Relaxed structures: Fm-3m CsF(100) on P212121 BaGeO3(001)

6 cells of CsF(100) on 4 of BaGeO3(001), with [001] along [010]; the film is strained by +2.9% and −4.2% in the plane and +0.7% along its normal. The learned potential PET-MAD placed the film on the substrate, for up to three pairs of terminations. DFT then relaxed up to 6 Å on each side of the interface, with the rest of the substrate held and the rest of the film rigid, and the same atoms of each slab alone.

The interface (24 Ba, 42 Cs, 42 F, 24 Ge and 72 O atoms), relaxed in r2SCAN+rVV10:
204
Lattice="0 5.7 0 -18.3749 0 0 0 0 51.2" pbc="T T F"
O -17.296 5.239 6.701
O -12.703 5.239 6.701
O -8.109 5.239 6.701
O -3.515 5.239 6.701
Ba -15.072 1.008 7.104
Ba -10.478 1.008 7.104
Ba -5.884 1.008 7.104
Ba -1.291 1.008 7.104
O -17.3 2.298 7.632
O -12.706 2.298 7.632
O -8.113 2.298 7.632
O -3.519 2.298 7.632
Ge -17.59 3.985 7.815
Ge -12.997 3.985 7.815
Ge -8.403 3.985 7.815
Ge -3.809 3.985 7.815
O -14.794 4.011 8.154
O -10.2 4.011 8.154
O -5.606 4.011 8.154
O -1.013 4.011 8.154
O -17.093 4.425 9.516
O -12.5 4.425 9.516
O -7.906 4.425 9.516
O -3.312 4.425 9.516
Ge -15.316 4.561 9.784
Ge -10.722 4.561 9.784
Ge -6.128 4.561 9.784
Ge -1.535 4.561 9.784
O -15.021 0.567 9.868
O -10.428 0.567 9.868
O -5.834 0.567 9.868
O -1.24 0.567 9.868
Ba -17.378 1.796 10.588
Ba -12.784 1.796 10.588
Ba -8.19 1.796 10.588
Ba -3.597 1.796 10.588
O -14.97 3.496 11.088
O -10.376 3.496 11.088
O -5.782 3.496 11.088
O -1.189 3.496 11.088
O -17.205 0.644 12.962
O -12.611 0.644 12.962
O -8.018 0.644 12.962
O -3.424 0.644 12.962
Ba -14.821 4.665 13.438
Ba -10.227 4.665 13.438
Ba -5.633 4.665 13.438
Ba -1.04 4.665 13.438
O -17.179 3.449 14.093
O -12.585 3.449 14.093
O -7.992 3.449 14.093
O -3.398 3.449 14.093
Ge -16.887 1.754 14.242
Ge -12.293 1.754 14.242
Ge -7.7 1.754 14.242
Ge -3.106 1.754 14.242
O -15.103 1.648 14.559
O -10.509 1.648 14.559
O -5.915 1.648 14.559
O -1.322 1.648 14.559
O -17.4 1.202 15.884
O -12.806 1.202 15.884
O -8.212 1.202 15.884
O -3.618 1.202 15.884
Ge -14.59 1.097 16.201
Ge -9.997 1.097 16.201
Ge -5.403 1.097 16.201
Ge -0.809 1.097 16.201
O -14.882 5.101 16.35
O -10.289 5.101 16.35
O -5.695 5.101 16.35
O -1.101 5.101 16.35
Ba -17.118 3.885 17.004
Ba -12.524 3.885 17.004
Ba -7.93 3.885 17.004
Ba -3.337 3.885 17.004
O -14.908 2.206 17.481
O -10.315 2.206 17.481
O -5.721 2.206 17.481
O -1.127 2.206 17.481
O -17.312 5.045 19.315
O -12.644 5.031 19.387
O -8.095 5.07 19.399
O -3.51 5.059 19.375
Ba -15.057 1.014 19.824
Ba -1.309 1.028 19.821
Ba -10.48 1.042 19.875
Ba -5.896 1.05 19.865
O -17.3 2.241 20.483
O -12.714 2.232 20.532
O -3.554 2.268 20.529
O -8.122 2.3 20.569
Ge -17.632 3.93 20.584
Ge -12.997 3.929 20.66
Ge -8.416 3.998 20.708
Ge -3.833 3.967 20.663
O -14.794 4.036 20.883
O -1.034 4.023 20.899
O -10.191 4.114 21.022
O -5.6 4.124 20.996
O -17.126 4.562 22.185
O -12.524 4.436 22.326
O -3.274 4.464 22.309
O -7.87 4.55 22.344
Ge -15.348 4.507 22.534
Ge -1.468 4.563 22.569
O -1.248 0.571 22.667
Ge -10.743 4.568 22.695
Ge -6.073 4.601 22.684
O -14.978 0.477 22.75
O -10.472 0.558 22.889
O -5.766 0.585 22.877
Ba -17.315 1.588 23.326
Ba -8.197 1.829 23.345
Ba -3.497 1.869 23.355
Ba -12.884 1.818 23.458
O -15.137 3.314 23.731
O -1.138 3.452 23.824
O -10.393 3.389 23.881
O -5.761 3.402 23.861
F -17.39 0.451 25.735
F -8.348 1.931 25.959
F -13.767 1.982 25.998
F -2.799 2.066 26.054
Cs -8.613 4.833 26.111
Cs -3.002 4.952 26.052
Cs -14.49 4.929 26.153
Cs -18.192 3.086 26.421
Cs -5.657 2.275 26.587
Cs -11.124 2.231 26.656
F -11.585 5.106 26.684
F -5.738 5.156 26.786
F -2.294 4.973 29.048
Cs -14.549 2.17 29.103
Cs -2.475 2.141 29.298
F -17.787 2.425 29.325
Cs -8.487 2.108 29.439
F -8.569 4.948 29.367
F -14.768 5.016 29.372
F -5.454 2.192 29.549
Cs -11.633 5.041 29.474
Cs -5.507 5.038 29.514
Cs -17.676 5.276 29.454
F -11.532 2.192 29.55
Cs -17.712 2.205 32.405
F -14.65 2.205 32.405
Cs -11.587 2.205 32.405
F -8.525 2.205 32.405
Cs -5.462 2.205 32.405
F -2.4 2.205 32.405
F -17.712 5.056 32.405
Cs -14.65 5.056 32.405
F -11.587 5.056 32.405
Cs -8.525 5.056 32.405
F -5.462 5.056 32.405
Cs -2.4 5.056 32.405
F -17.712 2.205 35.4
Cs -14.65 2.205 35.4
F -11.587 2.205 35.4
Cs -8.525 2.205 35.4
F -5.462 2.205 35.4
Cs -2.4 2.205 35.4
Cs -17.712 5.056 35.4
F -14.65 5.056 35.4
Cs -11.587 5.056 35.4
F -8.525 5.056 35.4
Cs -5.462 5.056 35.4
F -2.4 5.056 35.4
Cs -17.712 2.205 38.396
F -14.65 2.205 38.396
Cs -11.587 2.205 38.396
F -8.525 2.205 38.396
Cs -5.462 2.205 38.396
F -2.4 2.205 38.396
F -17.712 5.056 38.396
Cs -14.65 5.056 38.396
F -11.587 5.056 38.396
Cs -8.525 5.056 38.396
F -5.462 5.056 38.396
Cs -2.4 5.056 38.396
Cs -14.641 2.213 41.399
Cs -8.516 2.213 41.399
Cs -2.391 2.213 41.399
Cs -17.703 5.063 41.399
Cs -11.578 5.063 41.399
Cs -5.453 5.063 41.399
F -17.723 2.215 41.472
F -11.598 2.215 41.472
F -5.473 2.215 41.472
F -14.66 5.065 41.472
F -8.535 5.065 41.472
F -2.41 5.065 41.472
F -14.656 2.207 44.309
F -8.531 2.207 44.309
F -2.406 2.207 44.309
F -17.718 5.057 44.309
F -11.593 5.057 44.309
F -5.468 5.057 44.309
Cs -17.713 2.207 44.432
Cs -11.588 2.207 44.432
Cs -5.463 2.207 44.432
Cs -14.65 5.056 44.432
Cs -8.525 5.056 44.432
Cs -2.4 5.056 44.432

The strained slab of Fm-3m CsF(100) alone (42 Cs and 42 F atoms), relaxed in r2SCAN+rVV10:
84
Lattice="0 5.7 0 -18.3749 0 0 0 0 32" pbc="T T F"
Cs -14.653 5.052 6.949
Cs -8.525 5.057 6.944
Cs -17.704 2.206 6.976
Cs -11.586 2.208 6.995
Cs -5.458 2.205 6.994
Cs -2.398 5.058 6.954
F -14.66 2.21 7.099
F -8.537 2.209 7.097
F -2.409 2.213 7.098
F -17.721 5.06 7.084
F -11.599 5.055 7.086
F -5.48 5.052 7.095
F -17.723 2.202 9.943
F -14.668 5.05 9.918
F -8.547 5.055 9.92
F -2.421 5.059 9.922
Cs -14.65 2.201 10.023
F -11.594 2.204 9.955
Cs -8.521 2.203 10.021
F -5.474 2.205 9.952
Cs -2.394 2.208 10.02
Cs -17.717 5.048 10.008
Cs -11.59 5.051 10.013
Cs -5.468 5.052 10.015
Cs -17.711 2.197 13.028
F -14.649 2.197 13.028
Cs -11.586 2.197 13.028
F -8.524 2.197 13.028
Cs -5.461 2.197 13.028
F -2.399 2.197 13.028
F -17.711 5.047 13.028
Cs -14.649 5.047 13.028
F -11.586 5.047 13.028
Cs -8.524 5.047 13.028
F -5.461 5.047 13.028
Cs -2.399 5.047 13.028
F -17.711 2.197 16.024
Cs -14.649 2.197 16.024
F -11.586 2.197 16.024
Cs -8.524 2.197 16.024
F -5.461 2.197 16.024
Cs -2.399 2.197 16.024
Cs -17.711 5.047 16.024
F -14.649 5.047 16.024
Cs -11.586 5.047 16.024
F -8.524 5.047 16.024
Cs -5.461 5.047 16.024
F -2.399 5.047 16.024
Cs -17.711 2.197 19.019
F -14.649 2.197 19.019
Cs -11.586 2.197 19.019
F -8.524 2.197 19.019
Cs -5.461 2.197 19.019
F -2.399 2.197 19.019
F -17.711 5.047 19.019
Cs -14.649 5.047 19.019
F -11.586 5.047 19.019
Cs -8.524 5.047 19.019
F -5.461 5.047 19.019
Cs -2.399 5.047 19.019
Cs -14.64 2.205 22.023
Cs -8.515 2.205 22.023
Cs -2.39 2.205 22.023
Cs -17.702 5.055 22.023
Cs -11.577 5.055 22.023
Cs -5.452 5.055 22.023
F -17.721 2.207 22.096
F -11.597 2.207 22.096
F -5.472 2.207 22.096
F -14.659 5.057 22.096
F -8.534 5.057 22.096
F -2.409 5.057 22.096
F -14.655 2.199 24.932
F -8.53 2.199 24.932
F -2.405 2.199 24.932
F -17.717 5.049 24.932
F -11.592 5.049 24.932
F -5.467 5.049 24.932
Cs -17.712 2.198 25.056
Cs -11.587 2.198 25.056
Cs -5.462 2.198 25.056
Cs -14.649 5.048 25.056
Cs -8.524 5.048 25.056
Cs -2.399 5.048 25.056
